Relaxed structures from a DFT study of interstitial H in amorphous In-Ga oxide (In:Ga = 1:5)

They can include metastable forms and reference structures, such as a clean host or a free molecule. Learned potentials proposed many of the starting structures, and made any amorphous part.

A periodic cell (Ga60HIn12O108, charge +1), relaxed in r2SCAN:
181
Lattice="12.9771 0 0 0 12.9771 0 0 0 12.9771" pbc="T T T"
Ga 7.928 2.018 0.07
O 6.473 3.233 0.057
O 11.262 5.297 0.139
Ga 11.462 7.215 0.097
Ga 2.69 8.156 0.05
Ga 8.36 9.337 0.124
O 12.368 10.019 0.114
O 4.183 4.329 0.188
O 11.977 2.377 0.278
Ga 12.847 4.071 0.407
In 10.831 11.405 0.417
O 1.562 3.12 0.649
Ga 5.005 5.915 0.649
O 2.151 12.673 0.683
O 8.399 5.694 0.762
O 3.294 6.639 0.882
O 10.03 8.061 0.884
O 5.04 12.192 0.873
O 9.452 2.764 0.953
Ga 2.477 4.854 0.958
Ga 9.823 4.569 1.122
O 4.002 1.633 1.203
In 7.337 12.086 1.173
O 7.529 8.168 1.38
O 2.069 9.315 1.417
Ga 5.558 2.565 1.516
O 12.69 7.666 1.484
O 9.038 10.597 1.54
O 6.983 1.245 1.722
Ga 10.934 1.713 1.673
Ga 0.222 9.504 1.724
O 4.821 9.482 1.666
Ga 2.471 2.314 1.991
Ga 8.992 7.02 2.035
O 10.826 12.851 1.983
O 12.872 4.692 2.213
O 5.629 6.387 2.294
Ga 6 8.248 2.322
O 0.283 11.36 2.424
Ga 1.781 12.382 2.43
O 3.051 3.999 2.608
Ga 3.32 9.705 2.69
Ga 4.859 12.377 2.709
O 9.855 5.405 2.813
Ga 0.06 6.452 2.794
O 6.135 3.582 2.925
O 6.504 11.549 3.019
O 1.875 6.319 3.248
Ga 9.414 9.788 3.184
O 3.258 11.498 3.159
O 1.762 1.105 3.258
O 11.644 2.173 3.295
O 11.236 10.122 3.298
Ga 11.745 12 3.425
O 9.077 8.017 3.641
Ga 5.837 5.19 3.719
O 4.995 0.859 3.77
O 8.989 2.574 3.849
O 0.666 8.706 3.846
In 7.067 1.891 3.865
In 12.428 3.935 4.126
O 6.268 8.541 4.094
Ga 2.634 4.87 4.225
O 3.533 8.664 4.186
O 7.38 5.852 4.547
O 12.281 6.061 4.46
Ga 2.029 7.647 4.532
Ga 10.384 1.744 4.747
In 9.175 4.647 4.688
O 8.756 10.661 4.66
Ga 7.148 11.544 4.74
O 1.404 3.57 4.844
O 4.378 5.213 4.823
Ga 12.368 9.629 4.771
O 10.842 12.912 4.772
Ga 7.694 7.656 4.881
Ga 1.546 1.717 5.062
O 12.875 11.375 5.104
O 7.503 0.318 5.201
Ga 4.969 9.08 5.407
O 10.913 3.482 5.507
Ga 4.755 1.114 5.565
O 5.83 2.594 5.566
O 5.854 10.711 5.703
O 2.247 6.35 5.834
O 0.051 1.237 6
O 11.504 8.618 6.011
O 2.98 1.272 6.092
Ga 11.684 6.758 6.056
O 8.371 3.688 6.336
Ga 11.866 12.454 6.294
O 8.107 8.453 6.44
O 10.112 5.925 6.484
H 1.124 10.601 6.474
O 5.45 7.702 6.578
O 3.674 9.97 6.571
O 9.882 1.358 6.698
In 9.212 10.131 6.684
In 4.316 6.015 6.794
Ga 8.199 0.628 6.905
O 5.008 0.042 7.027
Ga 6.74 3.254 6.991
O 1.014 9.849 7.081
O 10.951 11.007 7.146
Ga 10.048 3.154 7.238
Ga 4.814 11.239 7.3
O 8.118 11.857 7.394
O 12.807 6.522 7.489
Ga 1.569 6.059 7.71
O 5.706 4.602 7.756
Ga 2.628 9.272 7.844
Ga 0.057 1.613 7.852
O 2.985 4.781 7.916
Ga 3.311 0.778 7.971
In 12.098 9.511 8.018
O 7.288 1.786 8.056
In 6.846 8.334 8.147
O 12.4 12.855 8.058
O 11.837 2.993 8.153
O 2.702 7.469 8.165
Ga 9.779 6.021 8.321
O 5.842 10.29 8.531
O 1.758 1.783 8.561
O 8.129 6.689 8.615
O 3.263 12.014 8.641
O 4.497 1.979 8.73
O 9.26 4.037 8.703
O 10.749 7.974 8.755
O 8.481 9.711 8.943
Ga 7.371 11.19 8.94
Ga 4.058 3.736 9.025
In 6.776 5.407 9.449
O 5.667 7.223 9.493
O 0.381 8.63 9.481
O 11.153 5.554 9.588
Ga 12.259 7.037 9.603
O 3.012 9.473 9.633
O 0.999 6.114 9.729
Ga 11.876 3.881 9.778
Ga 11.872 12.406 9.778
In 6.285 1.421 9.893
O 11.674 10.557 10.024
Ga 2.084 7.802 10.072
O 5.569 3.888 10.233
O 7.326 12.478 10.209
Ga 2.901 11.195 10.278
O 12.848 1.025 10.366
Ga 1.595 2.129 10.419
In 9.882 9.044 10.405
O 10.348 0.238 10.518
Ga 9.019 3.49 10.466
O 3.001 3.568 10.647
O 0.459 3.626 10.716
O 3.231 6.536 10.947
O 10.716 3.034 10.956
Ga 1.837 5.043 11.011
O 8.212 5.079 10.975
O 1.156 11.212 11.025
O 7.983 2.114 11.084
Ga 4.833 7.452 11.06
Ga 8.855 12.437 11.236
Ga 0.025 9.606 11.267
O 2.309 0.793 11.449
O 11.633 7.931 11.359
O 5.025 1.414 11.607
Ga 11.519 1.463 11.626
O 8.393 8.12 11.627
O 4.049 11.574 11.66
Ga 4.919 3.264 11.842
O 1.404 8.384 11.782
O 9.467 10.689 11.845
Ga 7.889 6.434 12.164
O 5.997 6.499 12.209
O 4.273 8.819 12.169
Ga 0.979 12.661 12.197
O 12.135 12.797 12.494
Ga 3.842 0.294 12.627
O 1.124 5.4 12.706
Ga 5.022 10.444 12.849
O 6.87 10.499 12.794
O 8.634 0.207 12.906

A periodic cell (Ga60HIn12O108, charge +1), relaxed in HSE06:
181
Lattice="12.9771 0 0 0 12.9771 0 0 0 12.9771" pbc="T T T"
Ga 2.694 8.15 0.041
Ga 7.933 2.017 0.073
O 6.475 3.216 0.07
Ga 11.457 7.216 0.109
Ga 8.363 9.337 0.139
O 12.367 10.024 0.111
O 4.19 4.332 0.166
O 11.26 5.301 0.165
O 11.963 2.393 0.272
Ga 12.842 4.076 0.426
In 10.84 11.407 0.413
Ga 4.994 5.92 0.645
O 1.551 3.111 0.655
O 8.409 5.703 0.75
O 2.135 12.694 0.674
Ga 2.483 4.83 0.928
O 3.281 6.626 0.869
O 10.032 8.061 0.901
O 5.043 12.196 0.868
O 9.452 2.762 0.959
Ga 9.815 4.569 1.131
O 4.006 1.634 1.194
In 7.334 12.082 1.174
O 7.532 8.171 1.393
O 2.08 9.301 1.419
Ga 5.566 2.545 1.527
O 12.689 7.669 1.493
O 9.044 10.6 1.543
O 6.987 1.237 1.736
Ga 10.942 1.706 1.667
Ga 0.239 9.5 1.701
O 4.826 9.477 1.67
Ga 2.472 2.303 1.98
Ga 8.99 7.02 2.039
O 10.841 12.844 1.981
O 12.879 4.703 2.222
O 5.623 6.385 2.288
Ga 6.001 8.245 2.328
O 0.288 11.339 2.436
Ga 1.776 12.377 2.415
O 3.051 3.99 2.584
Ga 3.327 9.705 2.689
Ga 4.857 12.381 2.7
O 9.823 5.4 2.82
Ga 0.074 6.46 2.806
O 6.129 3.57 2.931
O 6.499 11.554 3.011
O 3.258 11.499 3.132
O 1.768 1.099 3.249
Ga 9.409 9.791 3.188
O 11.627 2.19 3.286
O 1.883 6.315 3.265
O 11.225 10.124 3.326
Ga 11.745 11.985 3.427
O 9.066 8.024 3.641
Ga 5.846 5.188 3.706
O 4.996 0.852 3.771
In 7.067 1.883 3.868
O 8.974 2.575 3.872
O 0.671 8.681 3.859
In 12.43 3.934 4.121
O 6.256 8.521 4.103
Ga 2.643 4.854 4.197
O 3.531 8.681 4.193
O 7.38 5.853 4.545
O 12.282 6.047 4.457
Ga 2.047 7.643 4.539
Ga 10.382 1.748 4.744
In 9.17 4.643 4.693
O 8.738 10.662 4.66
Ga 7.131 11.54 4.731
O 1.408 3.564 4.816
O 4.381 5.192 4.804
Ga 12.375 9.614 4.77
O 10.866 12.922 4.77
Ga 7.694 7.657 4.883
Ga 1.559 1.715 5.052
O 12.879 11.358 5.109
O 7.488 0.308 5.202
Ga 4.964 9.071 5.42
O 10.915 3.483 5.497
Ga 4.76 1.116 5.561
O 5.848 2.582 5.569
O 5.843 10.706 5.696
O 2.28 6.367 5.848
O 0.078 1.221 5.993
O 11.557 8.593 6.023
O 2.992 1.293 6.089
Ga 11.705 6.737 6.062
O 8.376 3.708 6.347
Ga 11.868 12.432 6.289
O 8.095 8.473 6.437
O 10.124 5.924 6.485
H 1.095 10.618 6.487
O 5.438 7.69 6.591
O 3.676 9.963 6.587
O 9.859 1.367 6.678
In 9.189 10.153 6.684
In 4.331 5.987 6.762
Ga 8.188 0.628 6.9
O 4.993 0.036 7.016
Ga 6.748 3.254 6.99
O 1.007 9.909 7.141
O 10.95 10.976 7.122
Ga 10.049 3.152 7.228
Ga 4.814 11.236 7.299
O 8.124 11.863 7.409
O 12.818 6.481 7.489
Ga 1.586 6.078 7.711
Ga 0.057 1.608 7.83
O 5.718 4.601 7.751
O 3.008 4.807 7.925
Ga 2.617 9.296 7.861
Ga 3.321 0.778 7.968
In 12.088 9.495 8.019
O 12.348 12.875 8.049
O 7.28 1.783 8.053
O 11.835 2.98 8.139
In 6.851 8.33 8.145
O 2.673 7.499 8.187
Ga 9.779 6.012 8.315
O 5.856 10.289 8.515
O 1.751 1.758 8.553
O 8.123 6.674 8.585
O 4.502 1.982 8.734
O 9.281 4.03 8.702
O 3.277 12.022 8.65
O 10.75 7.976 8.775
Ga 7.374 11.185 8.947
Ga 4.059 3.737 9.029
O 8.481 9.709 8.954
In 6.768 5.42 9.441
O 5.7 7.243 9.52
O 0.362 8.634 9.495
O 11.153 5.553 9.582
Ga 12.251 7.038 9.63
O 3.001 9.488 9.647
O 0.992 6.129 9.741
Ga 11.866 3.876 9.756
Ga 11.856 12.41 9.771
In 6.293 1.419 9.892
O 11.673 10.565 10.021
Ga 2.074 7.811 10.076
O 5.56 3.912 10.233
O 7.335 12.48 10.206
Ga 2.9 11.207 10.284
O 12.854 0.994 10.383
Ga 1.599 2.13 10.401
In 9.884 9.048 10.413
O 10.347 0.236 10.537
Ga 9.019 3.5 10.463
O 2.986 3.575 10.625
O 0.456 3.615 10.672
O 10.716 3.028 10.94
Ga 1.823 5.037 10.993
O 8.201 5.091 10.958
O 3.226 6.554 10.95
O 1.158 11.221 11.033
O 7.973 2.135 11.085
Ga 4.83 7.456 11.065
Ga 8.854 12.434 11.244
Ga 0.029 9.618 11.261
O 2.312 0.805 11.445
O 11.623 7.928 11.373
O 5.028 1.421 11.592
Ga 11.523 1.466 11.623
O 8.412 8.125 11.643
O 4.048 11.578 11.667
Ga 4.95 3.264 11.844
O 1.401 8.395 11.787
O 9.474 10.697 11.853
Ga 7.885 6.439 12.159
O 5.995 6.513 12.221
O 4.276 8.822 12.177
Ga 0.971 12.682 12.179
O 12.133 12.814 12.518
Ga 3.841 0.299 12.616
O 1.123 5.372 12.692
O 6.873 10.499 12.807
O 8.606 0.209 12.904
Ga 5.026 10.447 12.852

A periodic cell (Ga60HIn12O108, charge -1), relaxed in r2SCAN:
181
Lattice="12.9771 0 0 0 12.9771 0 0 0 12.9771" pbc="T T T"
Ga 7.916 2 0.054
O 6.458 3.208 0.063
O 11.233 5.266 0.128
Ga 11.449 7.189 0.077
Ga 2.63 8.185 0.052
Ga 8.33 9.335 0.107
O 12.371 10.027 0.124
O 4.16 4.35 0.187
O 11.969 2.405 0.292
Ga 12.834 4.108 0.453
In 10.838 11.379 0.497
O 1.54 3.133 0.703
Ga 4.962 5.937 0.655
O 2.185 12.671 0.693
O 8.369 5.676 0.767
O 9.434 2.746 0.941
O 3.248 6.66 0.877
O 10.01 8.034 0.87
O 5.033 12.184 0.895
Ga 2.446 4.871 0.969
Ga 9.798 4.55 1.114
O 3.999 1.671 1.19
In 7.314 12.064 1.177
O 12.726 7.625 1.352
O 7.498 8.148 1.358
O 2.023 9.367 1.376
Ga 5.575 2.538 1.538
O 8.968 10.59 1.512
O 6.992 1.226 1.737
Ga 10.935 1.711 1.682
O 4.784 9.466 1.664
Ga 0.114 9.504 1.818
Ga 2.497 2.361 2.031
Ga 8.975 7.009 2.028
O 10.779 12.874 2.011
O 12.943 4.82 2.221
O 5.605 6.388 2.297
Ga 5.982 8.255 2.331
O 0.298 11.455 2.411
Ga 1.814 12.402 2.446
O 3.05 4.062 2.632
Ga 3.256 9.644 2.689
Ga 4.863 12.304 2.747
O 9.852 5.387 2.801
Ga 0.115 6.623 2.836
O 6.166 3.566 2.932
O 11.253 10.156 3
O 6.516 11.508 3.045
Ga 9.473 9.777 3.139
O 3.254 11.454 3.176
O 1.821 1.125 3.278
O 11.661 2.249 3.276
O 1.894 6.418 3.381
Ga 11.751 11.933 3.443
O 9.067 8.018 3.617
O 0.534 8.681 3.561
Ga 5.849 5.182 3.711
O 4.993 0.828 3.76
In 7.097 1.859 3.869
O 9.01 2.571 3.858
In 12.431 4.035 4.096
O 6.251 8.557 4.098
O 3.527 8.639 4.193
Ga 2.642 4.922 4.284
O 7.4 5.864 4.512
O 12.256 6.148 4.466
O 8.81 10.631 4.638
Ga 10.436 1.766 4.736
In 9.187 4.659 4.688
O 1.387 3.577 4.818
O 4.437 5.168 4.846
Ga 1.996 7.693 4.753
Ga 7.173 11.476 4.777
O 10.886 12.935 4.773
Ga 7.68 7.672 4.862
Ga 12.811 9.547 5.025
Ga 1.555 1.746 5.065
O 12.844 11.363 5.078
O 7.524 0.275 5.184
Ga 4.916 9.101 5.432
O 10.936 3.511 5.505
Ga 4.765 1.082 5.555
O 5.865 2.547 5.567
O 5.841 10.7 5.738
O 2.308 6.141 5.872
O 0.078 1.231 6.011
O 11.446 8.713 6.008
O 3.001 1.326 6.101
Ga 11.669 6.839 6.075
O 1.204 8.737 6.059
O 8.381 3.697 6.331
Ga 11.903 12.452 6.301
O 8.109 8.45 6.426
O 10.096 5.968 6.468
O 5.449 7.698 6.571
O 3.629 9.984 6.612
In 9.352 10.035 6.625
O 9.899 1.375 6.686
In 4.33 5.995 6.817
Ga 8.238 0.591 6.879
O 4.994 0.017 7.019
Ga 6.761 3.224 6.993
Ga 10.053 3.165 7.23
O 10.967 11.062 7.221
O 8.185 11.805 7.321
Ga 4.736 11.219 7.39
O 12.764 6.418 7.494
Ga 2.274 9.296 7.615
Ga 1.567 6.03 7.696
O 5.756 4.588 7.756
H 0.96 10.431 7.781
Ga 0.071 1.633 7.853
Ga 3.338 0.802 7.971
O 7.315 1.744 8.04
O 3.03 4.783 8.008
O 2.637 7.493 8.106
In 6.837 8.349 8.132
In 12.19 9.6 8.052
O 12.393 12.896 8.077
O 11.841 3.006 8.15
Ga 9.781 6.053 8.306
O 1.772 1.788 8.573
O 8.131 6.706 8.621
O 5.87 10.298 8.551
O 4.539 1.987 8.737
O 9.251 4.041 8.697
O 10.764 7.987 8.71
O 3.33 12.071 8.7
O 8.509 9.69 8.932
Ga 7.428 11.183 8.872
Ga 4.074 3.727 9.078
In 6.786 5.409 9.446
Ga 12.263 7.01 9.537
O 5.677 7.224 9.496
O 0.349 8.578 9.476
O 2.922 9.499 9.476
O 11.121 5.555 9.607
O 0.995 6.084 9.701
Ga 11.878 3.89 9.778
Ga 11.884 12.41 9.793
In 6.308 1.394 9.892
Ga 2.113 7.827 9.986
O 11.683 10.561 10.05
O 7.378 12.467 10.157
O 5.568 3.911 10.269
Ga 2.881 11.144 10.258
O 12.849 1.024 10.391
Ga 1.589 2.115 10.435
In 9.892 9.021 10.395
O 10.358 0.23 10.544
Ga 9.026 3.502 10.463
O 3.009 3.538 10.694
O 0.469 3.621 10.685
O 10.719 3.024 10.946
O 3.227 6.524 10.889
Ga 1.844 5.046 10.99
O 8.21 5.085 10.984
O 1.146 11.206 11.041
O 7.977 2.133 11.072
Ga 4.816 7.442 11.053
Ga 8.872 12.39 11.239
O 11.605 7.927 11.347
Ga 0.011 9.586 11.301
O 2.295 0.793 11.477
O 5.029 1.393 11.605
O 8.375 8.112 11.617
Ga 11.526 1.461 11.653
O 1.412 8.376 11.72
O 4.019 11.551 11.667
Ga 4.893 3.247 11.862
O 9.474 10.667 11.855
O 4.235 8.811 12.146
Ga 7.864 6.437 12.176
O 5.974 6.504 12.219
Ga 0.98 12.636 12.234
O 12.135 12.805 12.541
Ga 3.832 0.28 12.633
O 1.118 5.384 12.677
O 6.833 10.486 12.773
O 8.574 0.194 12.879
Ga 4.987 10.425 12.853

A periodic cell (Ga60HIn12O108, charge -1), relaxed in HSE06:
181
Lattice="12.9771 0 0 0 12.9771 0 0 0 12.9771" pbc="T T T"
Ga 7.918 2.002 0.055
O 6.456 3.192 0.072
O 11.229 5.272 0.149
Ga 11.443 7.195 0.089
Ga 2.628 8.187 0.056
Ga 8.327 9.336 0.115
O 12.377 10.031 0.13
O 4.164 4.35 0.177
O 11.959 2.417 0.283
Ga 12.829 4.114 0.472
In 10.85 11.373 0.503
O 1.53 3.131 0.724
Ga 4.953 5.939 0.654
O 2.181 12.679 0.69
O 8.376 5.685 0.753
O 9.433 2.749 0.942
O 3.24 6.651 0.866
O 10.006 8.035 0.88
O 5.034 12.189 0.888
Ga 2.45 4.856 0.953
Ga 9.79 4.554 1.12
O 4.001 1.673 1.193
In 7.308 12.061 1.171
O 12.716 7.624 1.365
O 7.497 8.152 1.368
O 2.024 9.352 1.393
Ga 5.581 2.522 1.548
O 8.959 10.598 1.506
Ga 10.942 1.71 1.672
O 4.787 9.462 1.664
O 6.993 1.219 1.75
Ga 0.112 9.501 1.827
Ga 2.504 2.363 2.034
Ga 8.97 7.012 2.028
O 10.793 12.877 1.999
O 12.935 4.827 2.232
O 5.601 6.387 2.293
Ga 5.981 8.253 2.336
O 0.309 11.453 2.426
Ga 1.817 12.407 2.441
O 3.048 4.067 2.623
Ga 3.264 9.652 2.688
Ga 4.865 12.314 2.737
O 9.817 5.387 2.805
O 6.161 3.555 2.938
Ga 0.114 6.63 2.85
O 11.24 10.175 2.957
O 6.513 11.516 3.034
Ga 9.469 9.784 3.128
O 3.26 11.461 3.157
O 1.831 1.126 3.279
O 11.642 2.267 3.265
O 1.891 6.419 3.395
Ga 11.755 11.928 3.439
O 9.061 8.03 3.612
O 0.517 8.673 3.567
Ga 5.861 5.181 3.7
O 4.998 0.824 3.766
In 7.096 1.851 3.871
O 8.994 2.573 3.877
In 12.436 4.032 4.096
O 6.245 8.539 4.105
O 3.532 8.653 4.194
Ga 2.647 4.92 4.275
O 7.404 5.867 4.512
O 12.255 6.134 4.471
O 8.802 10.633 4.63
Ga 10.431 1.768 4.728
In 9.184 4.654 4.692
O 1.389 3.575 4.803
O 4.445 5.152 4.831
Ga 2.021 7.688 4.756
Ga 7.162 11.473 4.763
O 10.91 12.946 4.766
Ga 7.688 7.676 4.861
Ga 12.836 9.532 5.05
Ga 1.568 1.748 5.067
O 12.83 11.343 5.077
O 7.518 0.266 5.183
Ga 4.919 9.094 5.444
O 10.937 3.508 5.494
Ga 4.771 1.087 5.557
O 5.886 2.535 5.571
O 5.838 10.697 5.729
O 2.34 6.142 5.876
O 0.106 1.213 6.014
O 11.479 8.695 6.026
O 3.015 1.347 6.103
Ga 11.684 6.826 6.083
O 1.237 8.733 6.053
O 8.39 3.713 6.341
Ga 11.904 12.436 6.295
O 8.102 8.469 6.422
O 10.111 5.962 6.472
O 5.437 7.69 6.587
O 3.634 9.983 6.623
In 9.331 10.057 6.619
O 9.88 1.378 6.668
In 4.353 5.963 6.791
Ga 8.23 0.588 6.876
O 4.982 0.012 7.012
Ga 6.775 3.224 6.994
Ga 10.06 3.159 7.22
O 10.963 11.041 7.203
O 8.191 11.808 7.337
Ga 4.738 11.218 7.39
O 12.784 6.41 7.494
Ga 2.278 9.292 7.621
Ga 1.586 6.041 7.698
Ga 0.072 1.619 7.847
O 5.775 4.587 7.752
H 0.926 10.415 7.764
Ga 3.347 0.802 7.972
O 7.309 1.738 8.039
O 3.053 4.797 8.011
O 11.843 2.992 8.138
O 2.626 7.504 8.124
In 6.844 8.345 8.132
In 12.17 9.59 8.065
O 12.36 12.899 8.069
Ga 9.775 6.033 8.302
O 5.882 10.297 8.535
O 1.77 1.767 8.572
O 8.122 6.686 8.589
O 4.544 1.986 8.747
O 9.274 4.032 8.694
O 10.765 7.992 8.73
O 3.335 12.075 8.703
O 8.504 9.684 8.949
Ga 7.432 11.176 8.881
Ga 4.066 3.722 9.089
In 6.771 5.423 9.441
Ga 12.262 7.01 9.54
O 5.71 7.247 9.527
O 0.336 8.583 9.492
O 2.903 9.509 9.479
O 11.127 5.553 9.593
O 0.994 6.093 9.706
Ga 11.869 3.882 9.759
Ga 11.87 12.413 9.788
In 6.314 1.388 9.894
Ga 2.103 7.833 9.993
O 11.682 10.569 10.049
O 7.387 12.468 10.154
O 5.551 3.939 10.272
Ga 2.876 11.15 10.259
O 12.845 1.012 10.386
Ga 1.585 2.114 10.425
In 9.895 9.023 10.406
Ga 9.024 3.511 10.458
O 10.356 0.229 10.56
O 0.465 3.615 10.65
O 2.993 3.541 10.683
O 10.715 3.021 10.934
O 3.223 6.536 10.888
Ga 1.832 5.042 10.979
O 8.199 5.097 10.964
O 1.149 11.209 11.049
O 7.963 2.156 11.069
Ga 4.81 7.444 11.061
Ga 8.872 12.386 11.247
Ga 0.012 9.589 11.303
O 11.596 7.931 11.36
O 2.284 0.804 11.483
O 5.023 1.401 11.593
Ga 11.532 1.464 11.646
O 8.388 8.116 11.629
O 1.413 8.383 11.727
O 4.014 11.554 11.667
Ga 4.91 3.25 11.863
O 9.482 10.674 11.864
Ga 7.858 6.441 12.168
O 5.97 6.516 12.232
O 4.231 8.816 12.152
Ga 0.977 12.638 12.232
O 12.137 12.814 12.547
Ga 3.826 0.284 12.625
O 1.118 5.359 12.67
Ga 4.987 10.429 12.85
O 6.83 10.487 12.776
O 8.54 0.199 12.871

A periodic cell (Ga60In12O108), relaxed in r2SCAN:
180
Lattice="12.9771 0 0 0 12.9771 0 0 0 12.9771" pbc="T T T"
Ga 2.658 8.174 0.017
Ga 7.917 2.014 0.064
O 6.468 3.229 0.07
O 11.261 5.276 0.134
Ga 11.47 7.195 0.106
Ga 8.359 9.348 0.109
O 12.372 10.006 0.136
O 4.173 4.355 0.177
O 11.966 2.389 0.28
Ga 12.854 4.074 0.405
In 10.851 11.393 0.449
O 1.57 3.115 0.643
O 8.393 5.698 0.741
Ga 4.981 5.938 0.655
O 2.175 12.685 0.682
O 9.44 2.758 0.943
Ga 2.458 4.864 0.937
O 3.259 6.66 0.866
O 10.044 8.045 0.892
O 5.034 12.187 0.882
Ga 9.807 4.563 1.096
O 4.003 1.669 1.21
In 7.334 12.073 1.186
O 7.519 8.158 1.349
O 12.748 7.635 1.403
O 2.071 9.353 1.365
Ga 5.573 2.554 1.538
O 9.027 10.587 1.548
O 6.988 1.236 1.735
Ga 10.921 1.706 1.669
O 4.791 9.457 1.671
Ga 0.224 9.494 1.766
Ga 2.486 2.367 2.019
Ga 8.983 7.016 2.025
O 10.781 12.856 2.004
O 0.007 4.744 2.186
O 5.615 6.392 2.298
Ga 6.005 8.255 2.319
O 0.27 11.422 2.371
Ga 1.792 12.396 2.433
O 3.012 4.085 2.619
Ga 3.276 9.64 2.712
Ga 4.855 12.32 2.729
O 9.838 5.384 2.793
Ga 0.157 6.52 2.79
O 6.15 3.579 2.942
O 6.515 11.519 3.039
Ga 9.438 9.787 3.196
O 3.246 11.462 3.15
O 1.797 1.128 3.266
O 11.66 2.164 3.281
O 11.244 10.145 3.271
O 1.895 6.492 3.404
Ga 11.752 12.009 3.434
O 9.05 8.018 3.621
Ga 5.825 5.193 3.727
O 0.607 8.741 3.658
O 5.004 0.824 3.766
O 9.008 2.536 3.845
In 7.08 1.865 3.872
In 12.447 3.939 4.059
O 6.251 8.549 4.094
Ga 2.614 4.985 4.266
O 3.47 8.691 4.264
O 12.264 6.038 4.386
O 7.382 5.861 4.53
In 9.152 4.616 4.649
O 8.791 10.65 4.689
Ga 10.415 1.736 4.769
O 1.405 3.593 4.83
O 4.394 5.204 4.85
Ga 1.877 7.831 4.82
Ga 12.441 9.636 4.762
Ga 7.17 11.511 4.766
O 10.86 12.903 4.824
Ga 7.683 7.667 4.883
O 12.9 11.395 5.024
Ga 1.567 1.75 5.068
O 7.511 0.295 5.216
Ga 4.954 9.105 5.415
O 10.928 3.5 5.474
Ga 4.771 1.089 5.558
O 5.842 2.571 5.56
O 5.879 10.707 5.75
O 11.375 8.521 5.794
O 2.251 6.279 5.88
O 0.09 1.214 6.007
Ga 11.644 6.667 5.97
O 3.006 1.302 6.096
O 8.356 3.691 6.316
Ga 11.954 12.38 6.297
O 8.123 8.468 6.435
O 1.102 8.973 6.39
O 10.095 5.869 6.492
O 5.446 7.71 6.58
O 3.688 10.004 6.598
O 9.885 1.41 6.699
In 9.328 10.093 6.697
In 4.303 6.014 6.82
Ga 8.232 0.635 6.903
O 5.029 0.042 7.03
Ga 6.736 3.242 6.989
O 11.177 10.804 7.136
Ga 10.047 3.21 7.214
O 12.78 6.534 7.422
Ga 4.79 11.248 7.371
O 8.278 11.863 7.409
Ga 2.519 9.141 7.632
Ga 1.548 6.027 7.699
In 12.278 9.105 7.689
Ga 0.041 1.609 7.846
O 5.71 4.593 7.76
O 2.974 4.738 7.942
Ga 3.325 0.808 7.963
O 7.294 1.776 8.055
O 11.846 3.014 8.13
In 6.851 8.347 8.132
O 12.335 12.87 8.067
O 2.764 7.386 8.173
Ga 9.803 6.074 8.331
O 1.748 1.767 8.559
O 8.128 6.697 8.595
O 5.888 10.311 8.554
O 4.514 1.986 8.745
O 9.251 4.053 8.698
O 10.754 7.921 8.735
O 3.314 12.063 8.658
O 8.529 9.709 8.922
Ga 7.435 11.2 8.908
Ga 4.07 3.739 9.043
In 6.793 5.407 9.434
O 0.361 8.629 9.402
O 2.874 9.521 9.442
O 5.684 7.228 9.497
O 11.156 5.54 9.609
O 0.977 6.122 9.708
Ga 12.238 7.033 9.712
Ga 11.875 3.867 9.769
Ga 11.879 12.359 9.792
In 6.293 1.41 9.896
Ga 2.095 7.829 10.009
O 11.664 10.551 10.167
Ga 2.895 11.184 10.241
O 7.35 12.476 10.192
O 5.57 3.91 10.253
O 12.853 1 10.379
Ga 1.596 2.124 10.413
In 9.945 9.102 10.379
O 10.357 0.221 10.536
Ga 9.021 3.499 10.457
O 0.466 3.621 10.686
O 3.005 3.564 10.659
O 10.716 3.015 10.942
O 3.214 6.553 10.927
Ga 1.842 5.046 10.979
O 8.215 5.091 10.974
O 1.167 11.244 11.021
O 7.978 2.129 11.08
Ga 4.832 7.438 11.056
Ga 8.859 12.429 11.25
Ga 0.023 9.665 11.277
O 11.641 7.911 11.363
O 2.317 0.81 11.456
O 5.035 1.409 11.617
Ga 11.521 1.448 11.63
O 8.434 8.136 11.607
O 4.034 11.561 11.648
O 1.404 8.423 11.706
Ga 4.915 3.262 11.856
O 9.451 10.695 11.878
Ga 7.891 6.463 12.15
O 4.244 8.832 12.121
O 5.993 6.522 12.223
Ga 0.988 12.681 12.208
O 12.147 12.811 12.541
Ga 3.837 0.293 12.634
O 1.118 5.394 12.663
O 6.849 10.491 12.803
O 8.602 0.211 12.904
Ga 4.999 10.439 12.853
